Relaxed structures from a DFT study of interstitial H in amorphous In-Zn oxide (In:Zn = 5:1)

They can include metastable forms and reference structures, such as a clean host or a free molecule. Learned potentials proposed many of the starting structures, and made any amorphous part.

A periodic cell (HIn60O102Zn12, charge -1), relaxed in r2SCAN:
175
Lattice="13.2983 0 0 0 13.2983 0 0 0 13.2983" pbc="T T T"
O 5.942 11.22 0.033
Zn 6.327 13.138 0.204
In 12.52 5.326 0.262
In 7.933 10.417 0.346
In 0.795 11.715 0.333
In 6.836 5.41 0.446
O 11.065 6.908 0.373
O 0.786 0.612 0.538
In 4.283 7.505 0.455
O 0.463 3.67 0.581
O 8.609 8.364 0.569
In 10.979 9.023 0.739
O 3.281 2.669 0.83
O 2.976 12.191 0.818
O 0.631 6.79 0.893
In 10.149 13.028 0.857
O 13.033 9.877 0.95
O 2.946 8.932 1.081
O 10.074 10.907 1.169
O 3.372 5.548 1.397
Zn 10.088 3.921 1.579
O 6.171 1.009 1.729
O 11.564 1.218 1.691
O 5.98 7.117 1.678
O 8.726 5.56 1.878
In 5.084 2.69 2.007
In 1.878 3.751 2.109
O 6.071 4.516 2.262
O 11.656 4.895 2.323
Zn 10.517 6.489 2.461
In 7.85 7.881 2.507
O 7.629 10.038 2.539
In 0.124 0.516 2.626
O 8.958 2.731 2.552
O 0.908 11.816 2.556
In 1.307 7.19 2.741
O 10.226 8.421 2.836
Zn 2.965 11.96 2.838
O 9.323 13.002 2.802
Zn 4.745 5.947 2.872
Zn 13.132 10.245 2.96
In 7.602 1.022 3.156
In 9.579 10.762 3.239
O 0.955 2.26 3.287
O 3.606 3.22 3.469
In 7.777 4.397 3.45
O 1.081 5.215 3.528
In 10.543 1.481 3.585
O 4.232 10.733 3.584
O 3.091 7.319 3.736
O 0.05 8.478 3.71
O 3.339 0.116 4.013
O 12.038 0.072 4.067
O 11.504 10.489 4.14
O 7.676 6.677 4.229
In 6.38 10.622 4.229
O 6.696 12.691 4.185
O 6.43 2.629 4.253
In 12.384 4.665 4.325
O 10.964 6.241 4.623
O 5.78 8.704 4.626
In 3.725 9.078 4.678
In 2.338 1.781 4.782
O 11.358 2.946 4.813
O 4.757 5.562 4.821
In 11.497 8.353 4.782
O 8.842 1.365 4.886
In 2.549 5.529 5.037
O 8.546 10.854 5.088
In 4.785 3.506 5.274
In 5.013 13.178 5.334
O 8.247 4.391 5.422
Zn 6.095 6.985 5.389
In 11.964 12.017 5.57
In 9.124 6.208 5.77
In 8.454 12.853 5.794
O 2.632 3.689 6.004
O 9.759 8.253 6.048
O 4.13 1.586 6.069
O 0.805 1.309 6.172
In 7.579 2.59 6.24
O 13.281 4.803 6.23
O 5.412 11.449 6.411
O 10.63 0.136 6.524
O 2.06 6.746 6.537
O 0.401 11.443 6.528
O 6.814 0.654 6.674
In 11.039 2.191 6.7
O 3.318 9.26 6.675
O 12.454 8.191 6.772
Zn 9.148 10.048 6.834
O 11.026 10.8 7.132
O 5.694 3.584 7.238
In 0.928 3.18 7.289
O 5.684 7.113 7.288
O 9.242 2.82 7.437
In 0.183 6.478 7.468
In 1.09 13.154 7.623
O 8.548 11.891 7.68
In 3.464 7.466 7.828
O 8.943 6.182 7.902
In 12.844 9.991 7.858
In 10.434 7.687 8.027
In 4.088 10.715 7.966
In 4.372 1.966 8.09
O 12.306 2.739 8.18
In 6.658 12.403 8.274
In 10.497 12.447 8.421
O 2.21 1.783 8.484
In 5.845 5.32 8.501
Zn 6.862 8.454 8.484
O 8.719 9.053 8.521
O 2.492 11.946 8.575
O 4.79 13.246 8.561
O 11.849 6.165 8.845
O 6.013 10.296 8.893
O 12.67 12.904 8.869
H 7.268 1.507 9.137
O 1.368 7.196 9.08
O 0.945 4.227 9.214
O 3.98 5.939 9.309
O 11.468 8.988 9.347
In 8.759 2.523 9.387
O 3.731 8.888 9.415
O 0.605 10.312 9.624
O 10.1 0.872 9.703
In 12.095 4.131 9.766
O 7.117 4.178 9.775
O 6.662 6.998 9.821
In 8.519 5.774 10.011
O 4.649 2.342 10.122
O 10.011 4.078 10.221
In 1.858 8.798 10.341
In 1.717 2.453 10.402
In 9.555 9.608 10.431
O 10.167 11.657 10.368
In 1.706 5.702 10.546
O 6.841 12.626 10.47
In 4.653 0.18 10.612
In 1.839 11.866 10.56
In 12.029 0.341 10.693
O 9.738 7.278 10.801
In 11.858 7.314 10.763
In 4.766 7.365 10.756
In 6.05 10.606 11.019
O 12.978 2.23 11.1
Zn 12.455 10.295 11.126
O 4.064 11.509 11.086
O 2.423 0.57 11.214
In 8.816 13.196 11.196
In 6.296 2.768 11.297
O 12.856 5.509 11.389
O 2.5 4.036 11.498
O 0.109 8.44 11.505
O 8.248 2.089 11.596
O 7.903 9.974 11.596
O 2.661 7.263 11.733
O 13.229 12.07 11.68
O 10.978 9.41 12
Zn 9.432 3.598 12.084
O 4.998 8.933 12.174
O 1.937 10.355 12.216
O 8.331 5.299 12.286
O 10.903 0.606 12.436
O 5.146 6.085 12.45
O 5.012 0.884 12.518
Zn 9.313 6.944 12.743
In 3.85 4.431 12.929
O 5.795 3.591 13.118
In 3.915 10.569 13.125
In 12.476 2.107 13.234
O 10.981 3.697 13.181
In 1.181 8.522 13.247
O 8.283 12.658 13.184
In 2.948 0.821 13.262

A periodic cell (HIn60O102Zn12, charge -1), relaxed in HSE06:
175
Lattice="13.2983 0 0 0 13.2983 0 0 0 13.2983" pbc="T T T"
O 5.948 11.188 0.046
Zn 6.32 13.114 0.228
In 12.527 5.323 0.27
In 7.941 10.406 0.332
In 0.799 11.694 0.337
In 6.831 5.389 0.426
O 11.078 6.912 0.385
O 0.771 0.586 0.546
In 4.317 7.503 0.451
O 0.449 3.661 0.609
O 8.614 8.364 0.563
In 10.979 9.027 0.73
O 3.264 2.663 0.793
O 2.953 12.161 0.823
O 0.648 6.785 0.894
O 13.041 9.861 0.938
In 10.132 13.025 0.854
O 2.978 8.922 1.035
O 10.07 10.905 1.175
O 3.402 5.526 1.377
Zn 10.108 3.927 1.606
O 6.208 1.02 1.741
O 11.56 1.2 1.7
O 6.002 7.078 1.663
In 5.079 2.67 1.919
O 8.737 5.559 1.896
In 1.886 3.709 2.116
O 6.118 4.455 2.224
O 11.674 4.91 2.344
Zn 10.53 6.498 2.459
In 7.874 7.86 2.489
O 7.636 10.019 2.528
In 0.105 0.493 2.629
O 8.978 2.728 2.578
O 0.887 11.807 2.556
Zn 4.768 5.857 2.827
In 1.259 7.163 2.76
O 10.222 8.427 2.83
O 9.306 13.004 2.789
Zn 2.956 11.958 2.852
Zn 13.109 10.236 2.953
In 7.596 1.026 3.192
In 9.572 10.767 3.236
O 1.011 2.192 3.272
O 3.651 3.17 3.428
In 7.794 4.381 3.452
O 1.09 5.185 3.529
In 10.539 1.467 3.587
O 4.23 10.713 3.572
O 0.006 8.461 3.695
O 3.019 7.349 3.767
O 3.322 0.064 4.092
O 12.031 0.071 4.083
O 11.486 10.494 4.148
O 7.68 6.699 4.227
In 6.368 10.627 4.157
O 6.661 12.688 4.203
O 6.469 2.647 4.299
In 12.372 4.673 4.347
O 10.968 6.252 4.64
O 5.77 8.741 4.653
In 3.721 9.081 4.68
In 2.351 1.757 4.799
O 11.383 2.93 4.804
O 4.745 5.55 4.772
In 11.486 8.361 4.786
O 8.851 1.34 4.894
In 2.553 5.543 5.03
O 8.539 10.877 5.076
In 4.782 3.494 5.252
O 8.271 4.407 5.416
Zn 6.078 6.996 5.358
In 5.006 13.179 5.38
In 11.944 12.016 5.58
In 9.124 6.226 5.761
In 8.435 12.853 5.814
O 2.619 3.684 5.947
O 4.144 1.602 6.087
O 9.769 8.264 6.051
O 0.837 1.313 6.208
In 7.584 2.603 6.238
O 13.286 4.82 6.234
O 10.636 0.139 6.544
O 0.371 11.456 6.547
O 5.373 11.488 6.49
O 2.084 6.699 6.574
O 6.823 0.666 6.688
In 11.044 2.186 6.686
O 3.316 9.253 6.671
O 12.464 8.211 6.773
Zn 9.144 10.066 6.833
O 5.676 3.608 7.229
O 11.018 10.814 7.15
In 0.939 3.195 7.288
O 5.682 7.112 7.266
O 9.25 2.804 7.422
In 0.186 6.498 7.46
In 1.073 13.149 7.639
O 8.528 11.905 7.69
In 3.48 7.467 7.823
O 8.971 6.202 7.89
In 12.83 10.002 7.867
In 10.438 7.709 8.02
In 4.059 10.696 7.982
In 4.379 1.994 8.114
O 12.3 2.772 8.15
In 6.623 12.398 8.274
In 10.484 12.458 8.43
O 2.23 1.843 8.501
In 5.847 5.345 8.475
Zn 6.861 8.477 8.499
O 8.726 9.063 8.527
O 4.801 0.006 8.61
O 2.492 11.965 8.584
O 11.853 6.187 8.834
O 5.988 10.298 8.914
O 12.661 12.92 8.886
O 1.345 7.183 9.09
H 7.277 1.569 9.161
O 0.916 4.229 9.223
O 4.005 5.958 9.293
O 11.463 8.99 9.348
In 8.805 2.524 9.374
O 3.705 8.884 9.403
O 0.615 10.307 9.614
O 10.102 0.868 9.723
O 7.143 4.228 9.733
In 12.085 4.164 9.722
O 6.657 7.01 9.81
In 8.529 5.804 9.985
O 4.699 2.358 10.149
O 10.021 4.093 10.203
In 1.842 8.784 10.33
In 1.686 2.455 10.411
In 9.558 9.621 10.433
O 10.14 11.666 10.36
O 6.841 12.631 10.47
In 4.668 0.208 10.65
In 1.66 5.703 10.556
In 1.854 11.863 10.567
In 12.032 0.325 10.716
In 11.861 7.32 10.746
In 4.757 7.363 10.747
O 9.751 7.272 10.803
In 6.052 10.618 11.026
O 12.979 2.201 11.122
Zn 12.476 10.283 11.143
O 4.073 11.522 11.094
O 2.412 0.575 11.209
In 6.359 2.858 11.227
In 8.799 13.201 11.187
O 12.834 5.515 11.39
O 2.484 4.046 11.48
O 0.105 8.433 11.512
O 8.263 2.115 11.586
O 7.901 9.976 11.589
O 2.644 7.256 11.708
O 13.246 12.058 11.685
O 10.971 9.421 12
Zn 9.46 3.62 12.07
O 4.995 8.927 12.152
O 1.939 10.344 12.202
O 8.325 5.301 12.287
O 5.137 6.085 12.439
O 10.92 0.589 12.455
O 4.944 0.805 12.589
Zn 9.328 6.938 12.743
In 3.837 4.428 12.898
O 5.777 3.589 13.06
In 3.914 10.565 13.107
In 12.473 2.098 13.247
O 10.987 3.694 13.202
In 1.203 8.504 13.237
O 8.286 12.65 13.166
In 2.908 0.793 13.261

A periodic cell (HIn60O102Zn12, charge +1), relaxed in r2SCAN:
175
Lattice="13.2983 0 0 0 13.2983 0 0 0 13.2983" pbc="T T T"
O 5.917 11.2 0.041
In 12.494 5.322 0.29
In 0.733 11.706 0.316
Zn 6.279 13.126 0.259
O 11.016 6.88 0.377
In 4.284 7.509 0.444
In 7.919 10.434 0.373
In 6.842 5.389 0.459
O 0.756 0.613 0.557
O 0.447 3.675 0.579
O 8.571 8.359 0.554
In 10.937 9.007 0.729
O 3.235 2.68 0.805
O 2.931 12.157 0.813
O 0.609 6.793 0.923
O 12.992 9.853 0.921
In 10.097 13.047 0.893
O 2.945 8.943 1.086
O 10.05 10.917 1.167
O 3.361 5.565 1.415
Zn 10.043 3.894 1.57
O 11.535 1.182 1.695
O 5.973 7.099 1.681
O 6.068 0.897 1.873
In 5.058 2.654 1.913
O 8.704 5.518 1.859
In 1.855 3.749 2.114
O 6.053 4.461 2.257
O 11.628 4.859 2.317
Zn 10.502 6.477 2.452
In 7.824 7.918 2.497
O 0.815 11.799 2.516
O 8.921 2.692 2.58
O 7.62 10.085 2.592
In 0.111 0.522 2.661
In 1.359 7.203 2.744
O 10.2 8.424 2.826
Zn 2.84 11.903 2.781
Zn 4.758 5.925 2.858
Zn 13.098 10.205 2.921
O 9.267 13.015 2.862
In 9.597 10.768 3.248
In 7.53 0.997 3.285
O 0.845 2.33 3.313
O 3.597 3.132 3.443
In 7.759 4.382 3.45
O 1.116 5.231 3.548
In 10.494 1.49 3.59
O 0.074 8.475 3.709
O 3.123 7.388 3.775
O 4.216 10.982 3.857
O 2.926 0.071 4.009
O 12.014 0.116 4.12
O 11.51 10.48 4.138
O 7.643 6.702 4.198
O 6.509 2.661 4.347
In 12.406 4.654 4.306
In 6.529 10.674 4.404
O 10.99 6.255 4.581
O 5.796 8.776 4.643
O 6.651 12.815 4.562
In 3.749 9.137 4.73
In 2.229 1.841 4.811
O 11.323 2.964 4.8
O 4.764 5.521 4.794
In 11.535 8.346 4.773
O 8.816 1.392 5.002
In 2.595 5.537 5.039
O 8.603 10.925 5.126
In 4.768 3.425 5.221
In 4.584 12.845 5.173
O 8.277 4.454 5.419
Zn 6.061 7.002 5.357
In 11.976 11.995 5.565
In 9.136 6.285 5.682
O 4.177 1.437 5.999
O 2.656 3.657 6.004
O 9.786 8.263 6.045
In 8.54 12.921 5.964
O 0.674 1.372 6.228
In 7.629 2.704 6.272
O 13.253 4.769 6.253
O 0.407 11.455 6.545
O 5.431 11.5 6.538
O 10.661 0.145 6.589
O 2.073 6.705 6.557
In 11.334 2.119 6.651
O 3.332 9.28 6.724
O 12.464 8.16 6.776
Zn 9.171 10.009 6.854
O 11.044 10.783 7.123
O 5.657 3.557 7.185
O 5.694 7.108 7.265
In 0.973 3.229 7.353
O 9.523 3.172 7.423
H 9.593 4.153 7.519
In 0.201 6.455 7.491
In 1.069 13.172 7.639
O 7.591 1.152 7.699
O 8.548 11.792 7.71
O 9.111 5.986 7.835
In 3.452 7.463 7.852
In 12.865 9.959 7.851
In 4.367 1.919 8.035
In 10.477 7.624 8.022
In 4.098 10.702 8.069
O 12.367 2.698 8.268
In 6.689 12.374 8.345
In 5.825 5.286 8.445
O 2.232 1.792 8.48
Zn 6.848 8.415 8.487
O 8.727 8.945 8.514
In 10.536 12.38 8.455
O 2.505 11.992 8.584
O 4.847 13.252 8.577
O 11.885 6.149 8.884
O 6.05 10.259 8.945
O 12.674 12.906 8.904
O 1.405 7.191 9.089
In 8.751 2.393 9.245
O 0.951 4.239 9.258
O 4.008 5.927 9.302
O 11.463 8.97 9.34
O 3.751 8.877 9.442
O 7.179 4.029 9.597
O 0.613 10.304 9.615
O 10.052 0.813 9.654
In 12.098 4.123 9.812
O 6.69 6.885 9.783
In 8.543 5.692 9.972
O 4.708 2.32 10.077
O 10.001 4 10.166
In 1.707 2.452 10.414
In 1.871 8.799 10.361
In 9.543 9.552 10.423
O 10.201 11.604 10.389
O 6.858 12.668 10.487
In 4.656 0.197 10.639
In 1.668 5.718 10.601
In 1.81 11.877 10.552
In 12.014 0.353 10.714
O 9.709 7.222 10.795
In 4.791 7.328 10.754
In 11.834 7.317 10.806
O 12.965 2.225 11.135
Zn 12.433 10.278 11.101
In 6.059 10.607 11.055
O 4.072 11.507 11.059
O 2.411 0.573 11.21
In 8.842 13.122 11.236
In 6.281 2.862 11.269
O 8.189 2.033 11.354
O 12.838 5.503 11.425
O 2.522 4.036 11.48
O 0.124 8.419 11.497
O 7.941 10.052 11.609
O 13.197 12.063 11.676
O 2.68 7.25 11.764
Zn 9.433 3.515 12.001
O 10.981 9.326 11.979
O 8.294 5.214 12.241
O 5.012 8.912 12.163
O 1.922 10.35 12.194
O 10.802 0.587 12.41
O 5.162 6.062 12.457
O 4.956 0.856 12.581
Zn 9.27 6.892 12.734
In 3.821 4.452 12.942
O 5.779 3.564 13.122
In 3.888 10.561 13.087
O 10.926 3.65 13.172
O 8.232 12.687 13.232
In 2.894 0.807 13.271
In 12.459 2.11 13.263
In 1.161 8.514 13.257

A periodic cell (HIn60O102Zn12, charge +1), relaxed in HSE06:
175
Lattice="13.2983 0 0 0 13.2983 0 0 0 13.2983" pbc="T T T"
O 5.924 11.162 0.054
In 12.498 5.323 0.299
In 0.744 11.684 0.322
Zn 6.275 13.092 0.285
In 6.836 5.366 0.446
O 11.025 6.883 0.384
In 4.31 7.499 0.437
In 7.928 10.418 0.356
O 0.742 0.589 0.56
O 0.429 3.671 0.608
O 8.574 8.353 0.557
In 10.944 9.007 0.722
O 3.222 2.668 0.783
O 2.91 12.124 0.819
O 0.622 6.793 0.928
O 13.007 9.84 0.913
In 10.083 13.037 0.894
O 2.977 8.929 1.044
O 10.049 10.911 1.175
O 3.382 5.538 1.394
Zn 10.059 3.901 1.59
O 11.528 1.164 1.693
O 5.987 7.056 1.664
O 6.11 0.913 1.878
In 5.048 2.624 1.861
O 8.705 5.509 1.871
In 1.861 3.715 2.12
O 6.091 4.398 2.226
O 11.639 4.877 2.335
Zn 10.504 6.487 2.448
In 7.828 7.901 2.48
O 0.805 11.796 2.521
O 8.944 2.691 2.609
O 7.626 10.064 2.579
In 0.09 0.502 2.656
Zn 4.774 5.833 2.815
In 1.309 7.184 2.769
O 10.207 8.433 2.819
Zn 2.843 11.909 2.796
Zn 13.078 10.204 2.919
O 9.259 13.017 2.858
In 9.592 10.756 3.244
In 7.532 1.006 3.308
O 0.898 2.265 3.296
O 3.631 3.1 3.417
In 7.771 4.364 3.45
In 10.494 1.475 3.594
O 1.119 5.206 3.55
O 0.031 8.465 3.701
O 3.049 7.42 3.807
O 4.233 10.975 3.866
O 2.947 0.045 4.058
O 12.008 0.11 4.126
O 7.652 6.723 4.195
O 11.493 10.488 4.151
In 12.392 4.668 4.327
In 6.52 10.675 4.34
O 6.525 2.665 4.383
O 10.987 6.264 4.598
O 5.786 8.798 4.646
O 6.642 12.801 4.564
In 3.748 9.142 4.732
In 2.244 1.818 4.821
O 11.355 2.944 4.793
O 4.748 5.511 4.752
In 11.523 8.354 4.781
O 8.815 1.38 5.013
In 2.595 5.549 5.034
O 8.586 10.928 5.109
In 4.762 3.415 5.214
In 4.595 12.852 5.21
Zn 6.046 7.008 5.328
O 8.276 4.468 5.412
In 11.962 12 5.574
In 9.133 6.297 5.676
O 4.191 1.449 6.023
O 2.642 3.656 5.961
O 9.793 8.269 6.05
In 8.528 12.91 5.951
O 0.721 1.365 6.257
In 7.63 2.719 6.277
O 13.26 4.788 6.257
O 10.657 0.156 6.593
In 11.315 2.126 6.648
O 2.095 6.668 6.587
O 0.377 11.465 6.565
O 5.398 11.545 6.597
O 3.344 9.275 6.721
O 12.471 8.182 6.782
Zn 9.165 10.025 6.853
O 11.03 10.807 7.14
O 5.635 3.582 7.183
O 5.698 7.113 7.243
In 0.981 3.237 7.35
O 9.53 3.195 7.414
H 9.601 4.171 7.512
In 0.205 6.477 7.483
O 7.596 1.203 7.719
O 8.519 11.827 7.698
In 1.057 13.164 7.658
O 9.133 6.011 7.821
In 3.463 7.467 7.85
In 12.844 9.978 7.866
In 10.48 7.647 8.015
In 4.372 1.942 8.063
In 4.082 10.693 8.077
O 12.361 2.728 8.235
In 5.831 5.316 8.417
In 6.666 12.385 8.362
O 2.248 1.842 8.501
Zn 6.85 8.434 8.498
O 8.735 8.961 8.518
In 10.516 12.404 8.457
O 4.86 0.004 8.632
O 2.505 12.001 8.592
O 11.889 6.173 8.873
O 12.658 12.918 8.914
O 6.031 10.268 8.959
O 1.393 7.174 9.098
In 8.774 2.398 9.23
O 0.924 4.235 9.268
O 4.036 5.946 9.285
O 11.457 8.973 9.343
O 3.73 8.874 9.433
O 7.205 4.078 9.554
O 0.624 10.297 9.609
O 10.059 0.824 9.665
In 12.088 4.153 9.77
O 6.691 6.895 9.772
In 8.554 5.721 9.946
O 4.756 2.334 10.107
O 10.009 4.022 10.146
In 1.682 2.452 10.425
In 1.86 8.783 10.351
In 9.547 9.569 10.425
O 10.157 11.617 10.37
O 6.868 12.661 10.5
In 1.626 5.715 10.611
In 1.836 11.868 10.562
In 4.68 0.225 10.685
In 12.019 0.33 10.736
In 4.783 7.323 10.747
O 9.722 7.217 10.795
In 11.835 7.323 10.792
Zn 12.464 10.262 11.122
In 6.062 10.611 11.06
O 4.086 11.521 11.073
O 2.405 0.575 11.21
O 12.965 2.191 11.156
In 6.334 2.973 11.209
In 8.84 13.14 11.236
O 8.193 2.065 11.319
O 12.815 5.507 11.426
O 2.501 4.043 11.471
O 0.121 8.409 11.505
O 7.931 10.019 11.605
O 2.66 7.239 11.743
O 13.217 12.049 11.683
Zn 9.458 3.539 11.982
O 10.977 9.339 11.98
O 5.007 8.9 12.142
O 8.283 5.215 12.239
O 1.929 10.336 12.181
O 10.793 0.555 12.413
O 5.15 6.055 12.445
O 4.896 0.778 12.652
Zn 9.278 6.891 12.731
In 3.811 4.44 12.919
O 5.763 3.561 13.073
In 3.891 10.552 13.074
O 10.928 3.64 13.187
In 1.187 8.495 13.248
O 8.236 12.67 13.22
In 2.859 0.78 13.274
In 12.457 2.106 13.271

A periodic cell (HIn60O102Zn12, charge +1), relaxed in r2SCAN:
175
Lattice="13.2983 0 0 0 13.2983 0 0 0 13.2983" pbc="T T T"
O 11.122 6.935 0.016
O 5.942 11.22 0.049
Zn 6.303 13.146 0.247
In 12.515 5.334 0.291
In 0.757 11.718 0.336
In 7.947 10.46 0.385
In 6.822 5.403 0.473
In 4.293 7.511 0.457
O 0.787 0.63 0.575
O 0.467 3.692 0.564
O 8.61 8.382 0.606
O 3.266 2.681 0.835
In 10.957 8.999 0.778
O 2.957 12.171 0.81
In 10.136 13.062 0.87
O 0.594 6.825 0.952
O 13.007 9.861 0.963
O 2.976 8.958 1.095
O 10.062 10.929 1.189
O 3.366 5.568 1.405
Zn 10.075 3.901 1.589
O 11.552 1.213 1.707
O 5.984 7.118 1.685
O 6.102 0.955 1.818
O 8.742 5.536 1.88
In 5.069 2.686 1.996
In 1.866 3.766 2.11
O 6.059 4.509 2.269
O 11.638 4.932 2.321
In 7.806 7.934 2.529
O 0.828 11.813 2.531
O 8.942 2.728 2.586
O 7.65 10.088 2.6
In 0.128 0.543 2.675
Zn 10.439 6.417 2.669
In 1.312 7.218 2.791
O 10.314 8.345 2.799
Zn 2.843 11.894 2.775
O 9.274 13.04 2.816
Zn 4.735 5.952 2.878
Zn 13.086 10.236 2.956
In 7.542 1.02 3.248
O 0.835 2.367 3.327
In 9.578 10.881 3.263
O 3.583 3.209 3.469
In 7.763 4.391 3.474
O 1.106 5.235 3.542
In 10.507 1.482 3.61
O 3.127 7.359 3.738
O 0.086 8.518 3.786
O 4.18 10.954 3.846
O 3.025 0.148 3.875
O 12.007 0.071 4.085
O 7.707 6.715 4.222
O 11.468 10.487 4.151
O 6.473 2.669 4.282
In 12.432 4.603 4.312
In 6.499 10.645 4.395
O 6.628 12.77 4.402
O 5.79 8.729 4.573
O 11.005 6.215 4.686
In 3.739 9.105 4.704
In 2.265 1.842 4.792
O 11.313 2.958 4.838
O 4.771 5.531 4.817
In 11.51 8.36 4.785
O 8.813 1.391 4.948
In 2.589 5.496 5.042
O 8.565 10.949 5.128
In 4.628 12.86 5.105
In 4.786 3.441 5.258
Zn 6.092 6.985 5.356
O 8.171 4.477 5.471
In 11.949 12.006 5.586
In 9.142 6.239 5.787
O 4.172 1.42 5.959
O 2.679 3.648 6.033
O 9.75 8.288 6.027
In 8.406 12.945 5.953
O 0.75 1.326 6.193
O 0.056 4.762 6.207
In 7.609 2.666 6.298
O 2.103 6.772 6.496
O 0.395 11.446 6.531
O 5.436 11.456 6.459
O 10.617 0.12 6.557
In 11.093 2.161 6.722
O 3.357 9.283 6.701
O 12.433 8.175 6.814
Zn 9.139 10.061 6.834
O 7.104 0.854 7.222
O 5.657 3.534 7.22
O 11.046 10.752 7.171
In 0.95 3.16 7.333
O 5.711 7.09 7.267
In 0.228 6.468 7.387
O 9.318 2.924 7.465
In 1.073 13.159 7.636
O 8.558 11.803 7.731
In 3.492 7.473 7.815
O 9.181 6.142 7.924
In 12.885 9.988 7.876
In 4.444 1.789 7.987
In 10.46 7.813 8.027
In 4.078 10.728 8.041
O 12.318 2.725 8.23
H 11.059 5.454 8.192
In 6.649 12.313 8.297
In 10.508 12.409 8.436
O 2.264 1.722 8.461
In 5.803 5.259 8.471
Zn 6.846 8.419 8.489
O 8.704 9.038 8.533
O 11.805 5.896 8.646
O 2.424 11.9 8.585
O 4.746 13.085 8.59
O 6.011 10.234 8.94
O 12.651 12.908 8.88
O 1.305 7.143 9.061
O 1.002 4.155 9.253
O 3.972 5.933 9.29
In 8.938 2.611 9.401
O 3.692 8.864 9.43
O 11.502 8.89 9.441
O 10.037 0.845 9.673
O 7.199 4.074 9.659
O 0.58 10.298 9.656
O 6.648 6.907 9.788
In 12.215 3.997 9.936
O 4.783 2.248 10.012
In 8.513 5.775 9.991
O 10.104 4.145 10.286
In 1.806 8.745 10.332
In 1.802 2.407 10.389
In 9.549 9.608 10.443
O 10.227 11.648 10.395
In 1.719 5.679 10.543
O 6.86 12.675 10.452
In 4.676 0.16 10.638
In 1.842 11.845 10.581
In 12.023 0.317 10.711
In 4.751 7.347 10.754
O 9.636 7.312 10.811
O 13.013 2.206 11.12
In 11.725 7.374 11.146
Zn 12.447 10.302 11.144
In 6.064 10.597 11.052
O 4.084 11.486 11.088
O 2.45 0.548 11.233
In 8.827 13.154 11.207
In 6.278 2.81 11.299
O 8.237 2.096 11.405
O 12.868 5.534 11.36
O 2.58 4.008 11.459
O 0.118 8.455 11.557
O 7.939 10.059 11.628
O 2.662 7.238 11.729
O 13.225 12.081 11.693
O 10.963 9.43 12.034
Zn 9.432 3.619 12.099
O 5.018 8.916 12.169
O 1.929 10.362 12.229
O 8.284 5.264 12.272
O 10.873 0.627 12.423
O 5.008 0.898 12.541
O 5.153 6.079 12.456
Zn 9.203 6.938 12.765
In 3.838 4.447 12.953
O 5.795 3.581 13.128
In 3.91 10.564 13.105
O 10.978 3.672 13.197
O 8.267 12.711 13.204
In 2.941 0.817 13.29
In 12.489 2.099 13.264
In 1.191 8.536 13.287
